Relaxed structures: R-3m Ba3As2O8(0001) on Fd-3m Si(111)

3 cells of Ba3As2O8(0001) on 7 of Si(111), with [10-10] along [2-31]; the film is strained by +2.0% and +2.0% in the plane and −0.9% along its normal. The learned potential PET-MAD placed the film on the substrate, for up to three pairs of terminations. DFT then relaxed up to 6 Å on each side of the interface, with the rest of the substrate held and the rest of the film rigid, and the same atoms of each slab alone.

The interface (18 As, 27 Ba, 7 H, 72 O and 112 Si atoms), relaxed in r2SCAN+rVV10:
236
Lattice="-1.9202 9.9774 0 -7.6806 -6.6516 0 0 0 60.48" pbc="T T F"
H -5.749 -3.32 7.01
H -7.669 0.006 7.01
H -3.829 0.006 7.01
H -9.589 3.332 7.01
H -5.749 3.332 7.01
H -1.909 3.332 7.01
H -3.829 6.657 7.01
Si -5.752 -3.322 8.503
Si -7.672 0.004 8.503
Si -3.832 0.004 8.503
Si -9.592 3.33 8.503
Si -5.752 3.33 8.503
Si -1.911 3.33 8.503
Si -3.832 6.655 8.503
Si -7.673 -2.215 9.259
Si -3.833 -2.215 9.259
Si -5.753 1.111 9.259
Si -1.913 1.111 9.259
Si -7.673 4.437 9.259
Si -3.833 4.437 9.259
Si -1.912 7.763 9.259
Si -7.671 -2.214 11.608
Si -3.831 -2.214 11.608
Si -5.751 1.112 11.608
Si -1.911 1.112 11.608
Si -7.671 4.438 11.608
Si -3.831 4.438 11.608
Si -1.911 7.764 11.608
Si -7.671 -4.431 12.388
Si -5.751 -1.106 12.388
Si -1.911 -1.106 12.388
Si -7.671 2.22 12.388
Si -3.831 2.22 12.388
Si -5.751 5.546 12.388
Si -1.91 5.546 12.388
Si -7.681 -4.434 14.735
Si -5.76 -1.109 14.735
Si -1.92 -1.109 14.735
Si -7.681 2.217 14.735
Si -3.84 2.217 14.735
Si -5.76 5.543 14.735
Si -1.92 5.543 14.735
Si -5.76 -3.326 15.519
Si -7.681 0 15.519
Si -3.84 0 15.519
Si 0 0 15.519
Si -5.76 3.326 15.519
Si -1.92 3.326 15.519
Si -3.84 6.652 15.519
Si -5.76 -3.326 17.87
Si -7.681 0 17.87
Si -3.84 0 17.87
Si 0 0 17.87
Si -5.76 3.326 17.87
Si -1.92 3.326 17.87
Si -3.84 6.652 17.87
Si -7.681 -2.217 18.654
Si -3.84 -2.217 18.654
Si -5.76 1.109 18.654
Si -1.92 1.109 18.654
Si -7.681 4.434 18.654
Si -3.84 4.434 18.654
Si -1.92 7.76 18.654
Si -7.681 -2.217 21.006
Si -3.84 -2.217 21.006
Si -5.76 1.109 21.006
Si -1.92 1.109 21.006
Si -7.681 4.434 21.006
Si -3.84 4.434 21.006
Si -1.92 7.76 21.006
Si -7.681 -4.434 21.79
Si -5.76 -1.109 21.79
Si -1.92 -1.109 21.79
Si -7.681 2.217 21.79
Si -3.84 2.217 21.79
Si -5.76 5.543 21.79
Si -1.92 5.543 21.79
Si -7.681 -4.434 24.142
Si -5.76 -1.109 24.142
Si -1.92 -1.109 24.142
Si -7.681 2.217 24.142
Si -3.84 2.217 24.142
Si -5.76 5.543 24.142
Si -1.92 5.543 24.142
Si -5.76 -3.326 24.925
Si -7.681 0 24.925
Si -3.84 0 24.925
Si 0 0 24.925
Si -5.76 3.326 24.925
Si -1.92 3.326 24.925
Si -3.84 6.652 24.925
Si -5.76 -3.332 27.303
Si -7.686 -0.01 27.293
Si -3.836 -0.009 27.295
Si -9.596 3.322 27.297
Si -5.765 3.32 27.293
Si -1.913 3.326 27.295
Si -3.842 6.65 27.295
Si -7.673 -2.221 28.098
Si -3.842 -2.228 28.091
Si -5.762 1.096 28.057
Si -1.918 1.107 28.071
Si -7.677 4.429 28.093
Si -3.841 4.426 28.066
Si -1.92 7.755 28.08
Si -5.808 1.133 30.438
Si -7.663 -2.188 30.481
Si -3.805 -2.162 30.476
Si -1.845 1.106 30.454
Si -7.702 4.459 30.477
Si -3.794 4.528 30.456
Si -1.9 7.807 30.453
Si -3.817 2.251 30.652
Si -5.757 5.574 31.042
Si -5.738 -1.066 31.124
Si -7.674 -4.391 31.21
Si -1.897 -1.079 31.206
Si -7.675 2.263 31.203
Si -1.877 5.593 31.171
Ba -5.859 -3.328 34.145
Ba -3.945 2.198 34.179
Ba -2.01 7.752 34.158
O -7.806 -1.25 34.549
O -5.885 4.303 34.542
O -4.782 -0.524 34.571
O -2.054 -0.124 34.585
O -6.899 1.738 34.623
O -1.168 2.842 34.606
O -8.619 3.904 34.57
O -2.864 5.019 34.599
O -4.995 7.281 34.578
As -3.303 -1.119 35.158
As -7.135 3.331 35.158
As -1.376 4.43 35.163
O -5.855 -3.304 36.595
O -3.931 2.24 36.605
O -2.009 7.79 36.601
Ba -6.511 -0.049 36.656
Ba -0.726 1.086 36.653
Ba -4.599 5.527 36.651
O -3.312 -1.111 36.852
O -7.122 3.393 36.851
O -1.338 4.471 36.857
As -5.858 -3.328 38.286
As -3.938 2.216 38.294
As -2.017 7.76 38.29
O -7.103 -4.35 38.819
O -6.118 -1.745 38.839
O -8.192 0.538 38.829
O -5.186 1.194 38.82
O -2.433 1.642 38.829
O -4.196 3.802 38.841
O -6.274 6.08 38.827
O -3.263 6.736 38.818
O -2.278 9.344 38.842
Ba -3.298 -1.113 39.404
Ba -7.138 3.322 39.404
Ba -1.378 4.43 39.404
Ba -6.5 -0.003 40.995
Ba -0.739 1.106 40.995
Ba -4.579 5.54 40.995
O -5.732 -4.928 41.584
O -7.305 -2.641 41.583
O -4.538 -2.421 41.585
O -3.812 0.615 41.584
O -8.378 2.013 41.585
O -5.385 2.902 41.583
O -2.618 3.122 41.585
O -1.891 6.158 41.584
O -3.465 8.445 41.583
As -5.859 -3.33 42.16
As -3.938 2.213 42.16
As -2.018 7.756 42.16
O -6.501 -0.004 43.55
O -0.74 1.104 43.55
O -4.58 5.539 43.55
Ba -3.297 -1.113 43.701
Ba -7.137 3.322 43.701
Ba -1.376 4.43 43.701
O -5.86 -3.331 43.852
O -3.939 2.212 43.852
O -2.019 7.755 43.852
As -6.499 -0.004 45.242
As -0.738 1.105 45.242
As -4.578 5.539 45.242
O -7.821 -0.909 45.82
O -5.052 -0.695 45.818
O -2.06 0.2 45.82
O -6.624 1.594 45.818
O -0.863 2.703 45.818
O -8.893 3.739 45.818
O -5.901 4.634 45.82
O -3.132 4.848 45.818
O -4.703 7.137 45.818
Ba -5.858 -3.33 46.407
Ba -3.938 2.213 46.407
Ba -2.018 7.756 46.407
Ba -3.299 -1.111 47.999
Ba -7.139 3.323 47.999
Ba -1.379 4.431 47.999
O -7.098 -4.638 48.588
O -6.372 -1.602 48.587
O -0.611 -0.494 48.587
O -7.945 0.684 48.586
O -5.178 0.905 48.588
O -2.185 1.793 48.586
O -4.452 3.941 48.587
O -6.025 6.227 48.586
O -3.258 6.448 48.588
As -6.498 -0.005 49.136
As -0.738 1.104 49.136
As -4.578 5.538 49.136
O -3.295 -1.114 50.527
O -7.136 3.321 50.527
O -1.375 4.429 50.527
Ba -5.861 -3.331 50.759
O -6.497 -0.005 50.827
O -0.737 1.103 50.827
Ba -3.94 2.212 50.759
O -4.577 5.538 50.827
Ba -2.02 7.755 50.759
As -3.297 -1.112 52.22
As -7.138 3.322 52.22
As -1.377 4.431 52.22
O -7.62 -2.908 52.806
O -4.615 -2.012 52.802
O -3.423 0.479 52.8
O -8.455 2.423 52.802
O -5.7 2.635 52.806
O -2.695 3.531 52.802
O -7.263 4.914 52.8
O -1.503 6.022 52.8
O -3.78 8.178 52.806
Ba -6.499 -0.009 53.25
Ba -0.738 1.1 53.25
Ba -4.578 5.534 53.25

The strained slab of R-3m Ba3As2O8(0001) alone (18 As, 27 Ba and 72 O atoms), relaxed in r2SCAN+rVV10:
117
Lattice="-1.9202 9.9774 0 -7.6806 -6.6516 0 0 0 33.6" pbc="T T F"
Ba -5.851 -3.33 7.269
Ba -3.931 2.212 7.269
Ba -2.011 7.755 7.269
O -3.154 -2.699 7.691
O -7.751 -1.306 7.68
O -4.739 -0.44 7.682
O -1.991 -0.196 7.679
O -6.995 1.735 7.689
O -1.235 2.844 7.691
O -8.579 3.994 7.682
O -5.831 4.238 7.68
O -2.818 5.103 7.681
As -3.294 -1.11 8.268
As -7.134 3.324 8.268
As -1.374 4.433 8.268
O -5.857 -3.319 9.687
Ba -6.493 -0.009 9.747
Ba -0.733 1.098 9.747
O -3.937 2.225 9.687
Ba -4.572 5.532 9.747
O -2.016 7.768 9.687
O -3.293 -1.097 9.959
O -7.134 3.334 9.959
O -1.376 4.444 9.959
As -5.855 -3.327 11.378
As -3.935 2.216 11.378
As -2.015 7.759 11.378
O -7.097 -4.351 11.914
O -6.119 -1.74 11.919
O -8.188 0.542 11.914
O -5.176 1.192 11.914
O -2.428 1.651 11.914
O -4.199 3.802 11.92
O -6.268 6.085 11.914
O -3.257 6.735 11.914
O -2.279 9.345 11.92
Ba -3.294 -1.111 12.496
Ba -7.134 3.324 12.496
Ba -1.374 4.432 12.496
Ba -6.495 -0.001 14.088
Ba -0.735 1.108 14.088
Ba -4.575 5.542 14.088
O -5.727 -4.926 14.677
O -7.301 -2.639 14.675
O -4.534 -2.419 14.678
O -3.807 0.617 14.677
O -8.374 2.015 14.678
O -5.38 2.904 14.675
O -2.613 3.124 14.678
O -1.887 6.16 14.677
O -3.46 8.447 14.675
As -5.854 -3.328 15.252
As -3.934 2.215 15.252
As -2.014 7.758 15.252
O -6.496 -0.002 16.642
O -0.736 1.106 16.642
O -4.576 5.54 16.642
Ba -3.292 -1.111 16.794
Ba -7.132 3.324 16.794
Ba -1.372 4.432 16.794
O -5.855 -3.329 16.945
O -3.935 2.214 16.945
O -2.015 7.757 16.945
As -6.494 -0.002 18.335
As -0.734 1.107 18.335
As -4.574 5.541 18.335
O -7.816 -0.907 18.912
O -5.048 -0.693 18.91
O -2.056 0.201 18.912
O -6.619 1.596 18.91
O -0.859 2.705 18.91
O -8.888 3.741 18.91
O -5.896 4.636 18.912
O -3.127 4.85 18.91
O -4.699 7.139 18.91
Ba -5.854 -3.328 19.5
Ba -3.934 2.215 19.5
Ba -2.014 7.758 19.5
Ba -3.295 -1.109 21.091
Ba -7.135 3.325 21.091
Ba -1.375 4.434 21.091
O -7.094 -4.636 21.681
O -6.367 -1.6 21.68
O -0.607 -0.492 21.68
O -7.941 0.686 21.679
O -5.173 0.907 21.681
O -2.18 1.795 21.679
O -4.447 3.943 21.68
O -6.02 6.229 21.679
O -3.253 6.45 21.681
As -6.494 -0.003 22.229
As -0.734 1.106 22.229
As -4.574 5.54 22.229
O -3.291 -1.112 23.619
O -7.131 3.323 23.619
O -1.371 4.431 23.619
Ba -5.856 -3.329 23.852
O -6.492 -0.003 23.919
O -0.732 1.105 23.919
Ba -3.936 2.214 23.852
O -4.572 5.54 23.919
Ba -2.016 7.757 23.852
As -3.293 -1.11 25.313
As -7.133 3.324 25.313
As -1.373 4.433 25.313
O -7.615 -2.906 25.899
O -4.611 -2.01 25.895
O -3.418 0.481 25.893
O -8.451 2.425 25.895
O -5.695 2.637 25.899
O -2.691 3.533 25.895
O -7.259 4.916 25.893
O -1.498 6.024 25.893
O -3.775 8.18 25.899
Ba -6.494 -0.007 26.342
Ba -0.734 1.102 26.342
Ba -4.574 5.536 26.342
